Relaxed structures from a DFT study of an adlayer of Cp on Al/Rh-terminated RhAl(110)

They can include metastable forms and reference structures, such as a clean host or a free molecule. Learned potentials proposed many of the starting structures, and made any amorphous part.

A slab (Al56C30H30Rh56), relaxed in rev-vdW-DF2 with the first 56 atoms held:
172
Lattice="14.6469 0 0 -4.8823 12.0831 0 0 0 25" pbc="T T F"
Al 3.662 0 6
Al 10.985 0 6
Rh 1.221 0.863 6
Rh 8.544 0.863 6
Al 6.103 1.726 6
Al 13.426 1.726 6
Rh 3.662 2.589 6
Rh 10.985 2.589 6
Al 1.221 3.452 6
Al 8.544 3.452 6
Rh -1.221 4.315 6
Rh 6.103 4.315 6
Al 3.662 5.178 6
Al 10.985 5.178 6
Rh 1.221 6.042 6
Rh 8.544 6.042 6
Al -1.221 6.905 6
Al 6.103 6.905 6
Rh 3.662 7.768 6
Rh 10.985 7.768 6
Al 1.221 8.631 6
Al 8.544 8.631 6
Rh -1.221 9.494 6
Rh 6.103 9.494 6
Al -3.662 10.357 6
Al 3.662 10.357 6
Rh 1.221 11.22 6
Rh 8.544 11.22 6
Al 0 0 8.114
Al 7.323 0 8.114
Rh 4.882 0.863 8.114
Rh 12.206 0.863 8.114
Al 2.441 1.726 8.114
Al 9.765 1.726 8.114
Rh 0 2.589 8.114
Rh 7.323 2.589 8.114
Al 4.882 3.452 8.114
Al 12.206 3.452 8.114
Rh 2.441 4.315 8.114
Rh 9.765 4.315 8.114
Al 0 5.178 8.114
Al 7.323 5.178 8.114
Rh -2.441 6.042 8.114
Rh 4.882 6.042 8.114
Al 2.441 6.905 8.114
Al 9.765 6.905 8.114
Rh 0 7.768 8.114
Rh 7.323 7.768 8.114
Al -2.441 8.631 8.114
Al 4.882 8.631 8.114
Rh 2.441 9.494 8.114
Rh 9.765 9.494 8.114
Al 0 10.357 8.114
Al 7.323 10.357 8.114
Rh -2.441 11.22 8.114
Rh 4.882 11.22 8.114
Al 10.98 0.009 10.239
Rh 1.22 0.865 10.171
Rh 8.549 0.874 10.209
Al 13.43 1.746 10.237
Rh 3.66 2.594 10.181
Rh 10.996 2.57 10.186
Al 1.224 3.458 10.247
Rh -1.194 4.296 10.184
Rh 6.102 4.31 10.203
Al 10.99 5.172 10.208
Rh 1.22 6.043 10.193
Rh 8.532 6.051 10.163
Rh 3.679 7.777 10.233
Rh 10.982 7.799 10.216
Al 1.223 8.633 10.247
Al 8.545 8.617 10.222
Rh -1.24 9.481 10.242
Rh 6.084 9.482 10.226
Rh 1.212 11.223 10.174
Rh 8.541 11.218 10.155
Al 6.105 1.727 10.254
Al 8.544 3.438 10.259
Al 3.665 5.181 10.26
Al -1.218 6.91 10.262
Al 6.098 6.905 10.262
Al -3.664 10.343 10.259
Al 3.676 10.367 10.279
Al -1.236 12.07 10.251
Al 14.607 0.04 12.247
Rh 9.782 4.324 12.224
Rh 12.198 5.998 12.215
Al 7.328 10.34 12.231
Rh 4.851 0.886 12.31
Rh 12.225 0.865 12.284
Al 2.46 1.693 12.274
Rh 0.029 2.609 12.34
Al 4.822 3.481 12.338
Rh 2.395 4.309 12.339
Al 7.382 5.113 12.302
Al 2.473 6.856 12.272
Al 9.804 6.87 12.322
Rh 7.366 7.713 12.32
Rh 9.703 9.509 12.318
Rh 2.389 9.558 12.315
Al -0.045 10.406 12.305
Al 2.459 12.065 12.282
Rh 7.216 2.558 12.387
Al 12.204 3.461 12.377
Al -0.046 5.221 12.379
Rh 4.932 6.047 12.365
Rh 0.066 7.817 12.363
Rh -2.549 11.229 12.359
Rh 4.939 11.337 12.361
Al 9.747 1.826 12.467
Al 4.851 8.732 12.546
Al -2.39 8.524 12.572
C 1.548 7.897 14.232
C 1.387 2.733 14.323
C 6.676 1.35 14.375
C 5.983 5.959 14.399
C 7.216 6.761 14.381
H 2.106 6.959 14.368
C 6.84 8.136 14.44
C 9.786 10.319 14.41
C -3.718 11.252 14.41
C 6.159 11.434 14.388
C 11.949 0.502 14.479
H 7.483 0.627 14.519
C 5.288 0.886 14.525
H 1.967 1.819 14.492
C 4.873 6.847 14.502
C 5.357 8.254 14.532
C -2.866 9.036 14.542
C 10.311 8.993 14.473
C 2.232 9.156 14.547
C -2.518 10.479 14.495
C -0.022 2.815 14.622
C 1.996 4.037 14.581
H 5.973 4.934 14.741
H 8.165 6.362 14.742
H 3.298 9.172 14.745
H 6.484 10.432 14.654
H 0.206 11.917 14.723
C 4.833 11.89 14.681
H 1.074 0.174 14.824
H 12.966 0.367 14.85
C 0.202 7.992 14.757
H 9.741 8.14 14.845
H 8.811 10.605 14.8
C 11.141 1.607 14.936
H -0.634 1.959 14.89
H 3.027 4.111 14.928
H -0.459 7.145 14.925
H 7.513 8.875 14.875
H -1.609 10.882 14.93
C 9.816 1.209 15.04
C 6.746 2.667 14.951
H 3.937 6.542 14.971
H 4.028 11.23 15
H 7.657 3.231 15.139
H 11.516 2.607 15.157
C -0.25 4.136 15.166
C 0.937 4.84 15.161
C 4.607 1.898 15.278
H -2.373 8.382 15.266
H 9.005 1.823 15.416
H 4.989 8.88 15.357
C 1.333 9.898 15.385
C 5.47 2.954 15.526
H -1.213 4.507 15.518
C 0.14 9.21 15.511
H 1.069 5.832 15.581
H 3.592 1.813 15.66
H 1.59 10.825 15.895
H 5.221 3.837 16.113
H -0.696 9.508 16.137

A slab (Al56C35H35Rh56), relaxed in rev-vdW-DF2 with the first 56 atoms held:
182
Lattice="14.6469 0 0 -4.8823 12.0831 0 0 0 25" pbc="T T F"
Al 3.662 0 6
Al 10.985 0 6
Rh 1.221 0.863 6
Rh 8.544 0.863 6
Al 6.103 1.726 6
Al 13.426 1.726 6
Rh 3.662 2.589 6
Rh 10.985 2.589 6
Al 1.221 3.452 6
Al 8.544 3.452 6
Rh -1.221 4.315 6
Rh 6.103 4.315 6
Al 3.662 5.178 6
Al 10.985 5.178 6
Rh 1.221 6.042 6
Rh 8.544 6.042 6
Al -1.221 6.905 6
Al 6.103 6.905 6
Rh 3.662 7.768 6
Rh 10.985 7.768 6
Al 1.221 8.631 6
Al 8.544 8.631 6
Rh -1.221 9.494 6
Rh 6.103 9.494 6
Al -3.662 10.357 6
Al 3.662 10.357 6
Rh 1.221 11.22 6
Rh 8.544 11.22 6
Al 0 0 8.114
Al 7.323 0 8.114
Rh 4.882 0.863 8.114
Rh 12.206 0.863 8.114
Al 2.441 1.726 8.114
Al 9.765 1.726 8.114
Rh 0 2.589 8.114
Rh 7.323 2.589 8.114
Al 4.882 3.452 8.114
Al 12.206 3.452 8.114
Rh 2.441 4.315 8.114
Rh 9.765 4.315 8.114
Al 0 5.178 8.114
Al 7.323 5.178 8.114
Rh -2.441 6.042 8.114
Rh 4.882 6.042 8.114
Al 2.441 6.905 8.114
Al 9.765 6.905 8.114
Rh 0 7.768 8.114
Rh 7.323 7.768 8.114
Al -2.441 8.631 8.114
Al 4.882 8.631 8.114
Rh 2.441 9.494 8.114
Rh 9.765 9.494 8.114
Al 0 10.357 8.114
Al 7.323 10.357 8.114
Rh -2.441 11.22 8.114
Rh 4.882 11.22 8.114
Al 3.663 0.002 10.246
Rh 1.222 0.865 10.204
Rh 8.544 0.86 10.202
Al 13.426 1.725 10.249
Rh 3.659 2.595 10.187
Rh 10.982 2.59 10.184
Al 8.544 3.452 10.249
Rh -1.22 4.311 10.202
Rh 6.105 4.319 10.205
Al 3.662 5.18 10.249
Rh 1.216 6.043 10.189
Rh 8.538 6.048 10.19
Al -1.221 6.902 10.25
Rh 3.664 7.763 10.197
Rh 10.986 7.771 10.194
Al 8.545 8.632 10.247
Rh -1.225 9.498 10.194
Rh 6.102 9.494 10.199
Al 3.662 10.354 10.249
Rh 1.22 11.223 10.183
Rh 8.543 11.22 10.189
Al 6.114 1.735 10.256
Al 1.211 3.446 10.263
Al 10.988 5.181 10.255
Al 6.102 6.905 10.271
Al 1.212 8.627 10.253
Al -3.653 10.366 10.262
Al 6.091 12.074 10.259
Al 7.283 0.035 12.323
Rh 4.864 0.881 12.31
Rh 12.196 0.89 12.315
Al 9.789 1.679 12.302
Al 2.421 1.784 12.33
Al 4.915 3.415 12.298
Al 12.158 3.485 12.326
Rh 9.732 4.32 12.319
Rh 2.438 4.351 12.323
Al 0.025 5.134 12.305
Al 7.302 5.234 12.336
Rh -2.427 6.078 12.343
Al 2.396 6.945 12.32
Al 9.797 6.86 12.292
Rh -0.05 7.762 12.34
Al 4.915 8.59 12.308
Al -2.468 8.679 12.322
Rh 2.434 9.522 12.313
Rh 9.743 9.51 12.327
Al 0.027 10.313 12.294
Al 7.295 10.407 12.322
Al -4.848 12.047 12.303
Rh -0.067 2.569 12.371
Rh 7.36 2.638 12.365
Rh 4.827 6.038 12.367
Rh 7.352 7.817 12.352
Rh 4.817 11.195 12.369
Rh -2.397 11.281 12.368
C 14.004 1.245 14.294
C 8.794 2.763 14.295
C 4.191 4.66 14.271
C -0.852 6.28 14.287
C 8.967 8.02 14.262
C 4.214 9.841 14.293
C -0.942 11.405 14.29
H 4.872 3.811 14.435
H 9.563 7.11 14.424
H 0.067 0.424 14.47
C 4.629 0.587 14.536
C 12.575 1.03 14.539
H 9.351 1.831 14.467
H -0.231 5.387 14.457
H 4.909 9.006 14.471
C 2.785 9.651 14.546
H -0.412 10.457 14.454
C 9.438 4.053 14.555
C 2.768 4.511 14.564
C -2.261 6.251 14.636
C -0.336 7.601 14.626
C 7.568 8.051 14.644
C 9.545 9.313 14.583
C -0.326 2.59 14.714
C 7.41 2.872 14.7
C 4.59 5.986 14.686
C 4.556 11.185 14.71
C -2.316 11.564 14.707
H 12.209 0.042 14.804
H 5.682 0.589 14.8
H 2.367 3.539 14.834
H 10.486 4.092 14.84
H 2.387 8.672 14.789
H 10.597 9.402 14.827
H 11.853 5.336 14.867
H 5.611 6.242 14.937
H 7.043 7.148 14.932
H 0.705 7.76 14.898
H 6.786 2.022 14.952
H 0.673 2.928 14.968
H -2.956 10.735 14.987
H 5.563 11.499 14.969
C 3.688 1.423 15.236
C 12.113 2.199 15.244
C 2.471 0.778 15.331
C 13.14 3.117 15.348
C 7.267 4.155 15.339
C 8.456 4.849 15.253
C 2.385 5.7 15.29
C -2.532 7.483 15.327
C -1.407 8.281 15.316
C 7.362 9.309 15.324
C 8.53 10.044 15.296
C 2.345 10.824 15.253
C 3.383 11.732 15.345
C 3.461 6.562 15.368
H 11.122 2.3 15.68
H 3.928 2.389 15.675
H 8.65 5.819 15.705
H 1.36 10.935 15.699
H 1.591 1.156 15.847
H 1.416 5.855 15.76
H 11.181 7.708 15.836
H -1.319 9.244 15.816
H 6.445 9.599 15.833
H 8.694 11.002 15.784
H 8.228 0.604 15.864
H -1.549 4.067 15.875
H 6.375 4.49 15.861
H 3.493 7.501 15.915

A slab (Al56C35H35Rh56), relaxed in rev-vdW-DF2 with the first 56 atoms held:
182
Lattice="14.6469 0 0 -4.8823 12.0831 0 0 0 25" pbc="T T F"
Al 3.662 0 6
Al 10.985 0 6
Rh 1.221 0.863 6
Rh 8.544 0.863 6
Al 6.103 1.726 6
Al 13.426 1.726 6
Rh 3.662 2.589 6
Rh 10.985 2.589 6
Al 1.221 3.452 6
Al 8.544 3.452 6
Rh -1.221 4.315 6
Rh 6.103 4.315 6
Al 3.662 5.178 6
Al 10.985 5.178 6
Rh 1.221 6.042 6
Rh 8.544 6.042 6
Al -1.221 6.905 6
Al 6.103 6.905 6
Rh 3.662 7.768 6
Rh 10.985 7.768 6
Al 1.221 8.631 6
Al 8.544 8.631 6
Rh -1.221 9.494 6
Rh 6.103 9.494 6
Al -3.662 10.357 6
Al 3.662 10.357 6
Rh 1.221 11.22 6
Rh 8.544 11.22 6
Al 0 0 8.114
Al 7.323 0 8.114
Rh 4.882 0.863 8.114
Rh 12.206 0.863 8.114
Al 2.441 1.726 8.114
Al 9.765 1.726 8.114
Rh 0 2.589 8.114
Rh 7.323 2.589 8.114
Al 4.882 3.452 8.114
Al 12.206 3.452 8.114
Rh 2.441 4.315 8.114
Rh 9.765 4.315 8.114
Al 0 5.178 8.114
Al 7.323 5.178 8.114
Rh -2.441 6.042 8.114
Rh 4.882 6.042 8.114
Al 2.441 6.905 8.114
Al 9.765 6.905 8.114
Rh 0 7.768 8.114
Rh 7.323 7.768 8.114
Al -2.441 8.631 8.114
Al 4.882 8.631 8.114
Rh 2.441 9.494 8.114
Rh 9.765 9.494 8.114
Al 0 10.357 8.114
Al 7.323 10.357 8.114
Rh -2.441 11.22 8.114
Rh 4.882 11.22 8.114
Al 3.662 -0.001 10.249
Rh 1.217 0.864 10.185
Rh 8.541 0.869 10.187
Al 13.426 1.725 10.249
Rh 3.663 2.585 10.201
Rh 10.987 2.593 10.204
Al 8.545 3.453 10.248
Rh -1.226 4.322 10.191
Rh 6.099 4.317 10.19
Al 3.662 5.176 10.249
Rh 1.222 6.046 10.19
Rh 8.547 6.037 10.196
Al -1.219 6.906 10.246
Rh 3.659 7.771 10.196
Rh 10.985 7.768 10.2
Al 8.545 8.627 10.249
Rh -1.222 9.495 10.188
Rh 6.103 9.496 10.183
Al 3.663 10.359 10.247
Rh 1.222 11.222 10.204
Rh 8.544 11.217 10.203
Al 10.996 0.008 10.256
Al 6.095 1.721 10.264
Al 1.221 3.454 10.254
Al 10.987 5.18 10.271
Al 6.094 6.899 10.255
Al 1.231 8.641 10.26
Al -3.673 10.348 10.26
Al 7.304 0.057 12.331
Al 9.799 1.687 12.297
Al 2.394 1.761 12.325
Rh -0.035 2.593 12.321
Rh 7.325 2.626 12.326
Al 4.91 3.408 12.305
Al 12.185 3.508 12.335
Rh 2.449 4.351 12.334
Al 0.032 5.134 12.291
Al 7.283 5.22 12.319
Rh 4.83 6.031 12.348
Al 9.799 6.864 12.308
Al 2.412 6.951 12.32
Rh -0.018 7.787 12.321
Rh 7.316 7.795 12.314
Al 4.91 8.586 12.296
Al -2.467 8.683 12.323
Al 0.034 10.322 12.302
Al 7.283 10.391 12.324
Rh -2.45 11.248 12.316
Rh 4.863 11.236 12.311
Al -4.858 12.036 12.303
Rh 4.817 0.846 12.372
Rh 12.241 0.91 12.364
Rh 9.716 4.315 12.361
Rh -2.407 6.095 12.357
Rh 9.7 9.469 12.37
Rh 2.487 9.554 12.368
C 13.69 1.044 14.294
C 9.063 2.919 14.265
C 4.078 4.58 14.286
C -0.82 6.284 14.267
C 9.108 8.124 14.294
C 3.932 9.675 14.292
C -0.645 11.602 14.292
H 9.731 2.06 14.429
H -0.239 5.364 14.428
H 14.257 0.118 14.466
H 4.713 3.697 14.457
H 9.809 7.294 14.473
C 7.68 7.924 14.543
H 4.462 8.727 14.458
H 0.063 10.778 14.465
C 4.622 10.941 14.537
C -2.073 11.393 14.542
C -0.33 2.34 14.563
C 7.642 2.797 14.575
C 2.662 4.516 14.612
C 4.557 5.905 14.648
C -0.214 7.57 14.57
C 4.562 0.861 14.714
C 12.303 1.133 14.693
C 9.491 4.239 14.669
C -2.214 6.346 14.658
C 9.441 9.469 14.711
C 2.559 9.834 14.709
H 7.224 1.833 14.847
H 0.718 2.397 14.848
H 2.16 3.583 14.843
H 7.292 6.942 14.792
H 0.839 7.638 14.815
H -2.442 10.406 14.807
H 5.674 10.942 14.805
H 11.691 0.274 14.943
H 10.519 4.466 14.919
H 5.593 6.098 14.913
H 5.563 1.192 14.967
H 11.881 5.461 14.951
H 1.915 9.006 14.986
H 10.444 9.793 14.97
C 7.231 9.095 15.249
C 3.679 11.777 15.236
C 2.355 0.48 15.252
C 12.143 2.411 15.34
C 13.322 3.121 15.261
C 7.288 3.997 15.298
C 2.354 5.734 15.312
C 3.462 6.556 15.328
C -2.393 7.616 15.325
C -1.211 8.329 15.28
C 8.262 10.009 15.344
C 2.463 11.131 15.332
C 3.387 1.392 15.355
C 8.381 4.839 15.361
H 1.366 0.586 15.692
H 8.8 0.66 15.675
H -1.146 4.09 15.719
H 6.243 9.2 15.692
H 6.327 4.173 15.777
H 1.408 5.934 15.808
H 3.523 7.516 15.834
H 11.346 7.929 15.835
H -1.027 9.289 15.755
H 1.583 11.508 15.848
H 3.355 2.339 15.888
H 11.245 2.729 15.863
H 8.436 5.78 15.902
H 8.22 10.964 15.862

A slab (Al56C35H35Rh56), relaxed in rev-vdW-DF2 with the first 56 atoms held:
182
Lattice="14.6469 0 0 -4.8823 12.0831 0 0 0 25" pbc="T T F"
Al 3.662 0 6
Al 10.985 0 6
Rh 1.221 0.863 6
Rh 8.544 0.863 6
Al 6.103 1.726 6
Al 13.426 1.726 6
Rh 3.662 2.589 6
Rh 10.985 2.589 6
Al 1.221 3.452 6
Al 8.544 3.452 6
Rh -1.221 4.315 6
Rh 6.103 4.315 6
Al 3.662 5.178 6
Al 10.985 5.178 6
Rh 1.221 6.042 6
Rh 8.544 6.042 6
Al -1.221 6.905 6
Al 6.103 6.905 6
Rh 3.662 7.768 6
Rh 10.985 7.768 6
Al 1.221 8.631 6
Al 8.544 8.631 6
Rh -1.221 9.494 6
Rh 6.103 9.494 6
Al -3.662 10.357 6
Al 3.662 10.357 6
Rh 1.221 11.22 6
Rh 8.544 11.22 6
Al 0 0 8.114
Al 7.323 0 8.114
Rh 4.882 0.863 8.114
Rh 12.206 0.863 8.114
Al 2.441 1.726 8.114
Al 9.765 1.726 8.114
Rh 0 2.589 8.114
Rh 7.323 2.589 8.114
Al 4.882 3.452 8.114
Al 12.206 3.452 8.114
Rh 2.441 4.315 8.114
Rh 9.765 4.315 8.114
Al 0 5.178 8.114
Al 7.323 5.178 8.114
Rh -2.441 6.042 8.114
Rh 4.882 6.042 8.114
Al 2.441 6.905 8.114
Al 9.765 6.905 8.114
Rh 0 7.768 8.114
Rh 7.323 7.768 8.114
Al -2.441 8.631 8.114
Al 4.882 8.631 8.114
Rh 2.441 9.494 8.114
Rh 9.765 9.494 8.114
Al 0 10.357 8.114
Al 7.323 10.357 8.114
Rh -2.441 11.22 8.114
Rh 4.882 11.22 8.114
Rh 1.236 0.872 10.246
Rh 8.549 0.87 10.197
Al 13.433 1.73 10.249
Rh 3.655 2.57 10.235
Rh 10.989 2.592 10.183
Al 8.544 3.456 10.249
Rh -1.22 4.322 10.204
Rh 6.099 4.313 10.201
Al 3.657 5.171 10.248
Rh 1.221 6.037 10.187
Rh 8.543 6.037 10.182
Al -1.217 6.903 10.247
Al 6.092 6.896 10.25
Rh 3.662 7.765 10.189
Rh 10.977 7.764 10.196
Al 1.232 8.629 10.246
Al 8.543 8.632 10.244
Rh -1.22 9.486 10.168
Rh 6.1 9.498 10.185
Al -3.674 10.35 10.249
Al 3.665 10.357 10.248
Rh 1.232 11.22 10.174
Rh 8.548 11.218 10.186
Al 3.658 0.003 10.257
Al 6.109 1.732 10.259
Al 1.221 3.44 10.3
Al 10.995 5.186 10.261
Al 6.102 12.08 10.257
Al 7.33 0.042 12.277
Rh 4.916 0.785 12.339
Rh 12.24 0.844 12.316
Al 9.814 1.692 12.304
Al 4.906 3.395 12.313
Al 12.175 3.504 12.302
Rh 2.484 4.348 12.341
Rh 9.774 4.283 12.322
Al 0.045 5.149 12.335
Al 7.289 5.217 12.3
Al 9.774 6.846 12.324
Al 2.415 6.96 12.3
Rh 0.006 7.749 12.317
Rh 7.348 7.754 12.299
Al -2.479 8.639 12.267
Al 4.914 8.589 12.296
Rh 2.489 9.499 12.338
Al 0.042 10.299 12.251
Al 7.305 10.399 12.299
Rh -2.403 11.152 12.32
Al -4.858 12.033 12.305
Rh -0.079 2.544 12.379
Rh 7.396 2.602 12.372
Rh 4.86 5.994 12.353
Rh -2.376 6.069 12.369
Rh 9.72 9.426 12.368
Rh 4.876 11.168 12.352
Al 2.379 1.811 12.556
C 3.389 5.964 14.249
C 13.079 2.486 14.259
C 7.924 3.952 14.272
C -1.844 7.412 14.296
C 8.353 9.406 14.296
C 3.265 11.056 14.268
H 12.526 3.429 14.41
H 7.193 4.76 14.425
H 2.794 6.882 14.388
C -1.456 11.003 14.395
C -0.229 11.826 14.404
C -2.571 11.892 14.438
H 2.688 11.984 14.418
C 4.253 1.113 14.465
C 2.781 1.204 14.495
C -0.424 7.688 14.542
H -2.601 8.191 14.461
C 7.575 8.181 14.503
H 7.881 10.384 14.458
C 12.383 1.229 14.57
C 9.342 4.196 14.554
C 2.799 4.682 14.639
C 2.69 9.765 14.639
C 7.61 2.618 14.73
C 4.77 5.964 14.696
C -2.106 6.054 14.716
C 4.661 11.046 14.67
H 11.313 1.237 14.754
C -0.231 2.373 14.799
H 9.683 5.197 14.805
H 6.521 8.256 14.753
H -0.088 8.681 14.838
C 9.694 9.152 14.76
H -1.484 9.997 14.806
H 0.71 11.462 14.821
H -3.54 11.604 14.83
H 4.876 1.888 14.898
H 1.737 4.598 14.858
H 5.337 6.87 14.876
H 1.635 9.637 14.875
H 5.222 11.95 14.88
H 6.607 2.289 14.98
H 0.444 3.207 14.954
H 11.554 5.675 14.964
H 10.406 9.927 15.029
H 2.313 1.872 15.219
C 0.086 6.532 15.24
C 8.436 7.278 15.22
C 9.795 3.057 15.312
C -0.899 5.571 15.339
C 13.259 0.489 15.435
C 8.779 2.126 15.412
C 9.689 7.845 15.366
C 3.707 9.077 15.392
C 4.864 9.834 15.412
C 3.786 4.03 15.457
C 4.948 4.775 15.482
C -0.193 1.171 15.572
H 8.119 6.32 15.625
H 1.085 6.464 15.664
H 10.775 2.982 15.78
H -0.808 4.616 15.848
H 10.532 7.4 15.892
H 3.565 8.133 15.914
H 8.824 1.189 15.963
H 3.617 3.125 16.033
H 5.772 9.598 15.962
H 8.112 11.658 15.966
H 5.838 4.532 16.059
H 0.632 0.876 16.217

A slab (Al56C35H35Rh56), relaxed in rev-vdW-DF2 with the first 56 atoms held:
182
Lattice="14.6469 0 0 -4.8823 12.0831 0 0 0 25" pbc="T T F"
Al 3.662 0 6
Al 10.985 0 6
Rh 1.221 0.863 6
Rh 8.544 0.863 6
Al 6.103 1.726 6
Al 13.426 1.726 6
Rh 3.662 2.589 6
Rh 10.985 2.589 6
Al 1.221 3.452 6
Al 8.544 3.452 6
Rh -1.221 4.315 6
Rh 6.103 4.315 6
Al 3.662 5.178 6
Al 10.985 5.178 6
Rh 1.221 6.042 6
Rh 8.544 6.042 6
Al -1.221 6.905 6
Al 6.103 6.905 6
Rh 3.662 7.768 6
Rh 10.985 7.768 6
Al 1.221 8.631 6
Al 8.544 8.631 6
Rh -1.221 9.494 6
Rh 6.103 9.494 6
Al -3.662 10.357 6
Al 3.662 10.357 6
Rh 1.221 11.22 6
Rh 8.544 11.22 6
Al 0 0 8.114
Al 7.323 0 8.114
Rh 4.882 0.863 8.114
Rh 12.206 0.863 8.114
Al 2.441 1.726 8.114
Al 9.765 1.726 8.114
Rh 0 2.589 8.114
Rh 7.323 2.589 8.114
Al 4.882 3.452 8.114
Al 12.206 3.452 8.114
Rh 2.441 4.315 8.114
Rh 9.765 4.315 8.114
Al 0 5.178 8.114
Al 7.323 5.178 8.114
Rh -2.441 6.042 8.114
Rh 4.882 6.042 8.114
Al 2.441 6.905 8.114
Al 9.765 6.905 8.114
Rh 0 7.768 8.114
Rh 7.323 7.768 8.114
Al -2.441 8.631 8.114
Al 4.882 8.631 8.114
Rh 2.441 9.494 8.114
Rh 9.765 9.494 8.114
Al 0 10.357 8.114
Al 7.323 10.357 8.114
Rh -2.441 11.22 8.114
Rh 4.882 11.22 8.114
Al 3.664 0.005 10.243
Rh 1.22 0.862 10.201
Rh 8.534 0.852 10.233
Al 13.427 1.725 10.248
Rh 3.657 2.599 10.178
Rh 10.985 2.589 10.177
Al 8.541 3.45 10.243
Rh -1.222 4.313 10.201
Rh 6.1 4.323 10.203
Rh 1.213 6.044 10.184
Rh 8.538 6.044 10.182
Rh 3.664 7.762 10.202
Rh 10.991 7.774 10.192
Al 1.213 8.629 10.248
Al 8.541 8.628 10.24
Rh -1.225 9.498 10.187
Rh 6.105 9.485 10.18
Rh 1.233 11.232 10.216
Rh 8.547 11.222 10.182
Al 6.101 12.074 10.236
Al 6.118 1.733 10.278
Al 1.208 3.446 10.261
Al 3.661 5.183 10.253
Al 10.993 5.185 10.251
Al -1.217 6.904 10.251
Al 6.099 6.901 10.281
Al -3.66 10.361 10.261
Al 3.655 10.358 10.254
Rh 4.819 0.906 12.311
Rh 12.193 0.886 12.309
Al 9.791 1.693 12.272
Al 2.411 1.79 12.318
Al 4.903 3.431 12.301
Al 12.157 3.482 12.322
Rh 9.74 4.331 12.307
Rh 2.418 4.36 12.317
Al 0.016 5.137 12.31
Al 7.292 5.249 12.343
Rh -2.417 6.084 12.349
Al 2.382 6.941 12.315
Al 9.804 6.858 12.273
Rh -0.05 7.769 12.34
Rh 7.372 7.801 12.346
Al 4.928 8.579 12.316
Al -2.469 8.683 12.324
Rh 2.441 9.513 12.325
Rh 9.72 9.474 12.323
Al 0.011 10.325 12.265
Al 7.327 10.386 12.303
Rh 4.904 11.152 12.323
Al -4.854 12.045 12.299
Rh -0.079 2.572 12.368
Rh 7.361 2.703 12.36
Rh 4.792 6.035 12.39
Rh -2.419 11.278 12.359
Al 7.277 0.098 12.531
C 14.039 1.238 14.279
C 8.676 2.722 14.304
C 4.266 4.688 14.287
C -0.927 6.23 14.306
C -1.064 11.306 14.269
H 0.145 0.456 14.441
H 4.988 3.868 14.43
H 10.162 8.789 14.386
C 3.316 9.403 14.389
C 4.601 10.115 14.36
H -0.57 10.337 14.403
C 4.556 0.465 14.52
C 12.626 0.94 14.531
H 9.131 1.746 14.486
C 9.479 3.934 14.52
C 2.842 4.426 14.548
H -0.339 5.314 14.47
H 8.178 7.059 14.481
C 2.284 10.372 14.503
C 4.332 11.513 14.453
C 2.866 11.73 14.541
C -0.351 7.532 14.637
C 8.024 8.129 14.645
C 9.124 9.095 14.594
C -0.354 2.591 14.715
H 2.505 3.412 14.748
C -2.333 6.262 14.659
H 3.223 8.378 14.727
H 5.527 9.665 14.716
C -2.415 11.485 14.735
H 5.605 0.426 14.799
C 7.34 3.002 14.766
H 10.531 3.847 14.775
C 4.572 5.988 14.837
H 7.442 12.013 14.809
H 9.945 0.104 14.9
H 11.723 5.377 14.868
H 0.699 7.636 14.912
H 1.305 10.137 14.916
H 6.59 2.247 14.987
H 0.631 2.972 14.973
H 5.577 6.357 15.008
H -3.084 10.661 14.974
C 12.108 2.082 15.242
C 8.634 4.844 15.247
H 7.398 0.33 15.323
C 3.651 1.309 15.26
C 13.083 3.056 15.347
C -2.56 7.514 15.329
C -1.396 8.256 15.326
C 2.422 0.691 15.383
C 7.37 4.301 15.383
C 2.382 5.512 15.371
C 8.83 10.106 15.543
C 3.411 6.418 15.56
C 7.127 8.588 15.648
H 11.113 2.13 15.679
H 3.928 2.264 15.703
H 8.975 5.786 15.674
H 1.397 5.569 15.832
H 11.155 7.792 15.819
H -1.272 9.21 15.833
H 9.467 10.952 15.791
H 1.566 1.09 15.923
H 12.983 4.005 15.869
H 6.538 4.751 15.92
H 6.239 8.061 15.994
H 3.372 7.281 16.222
C 7.614 9.793 16.177
H 7.14 10.38 16.964
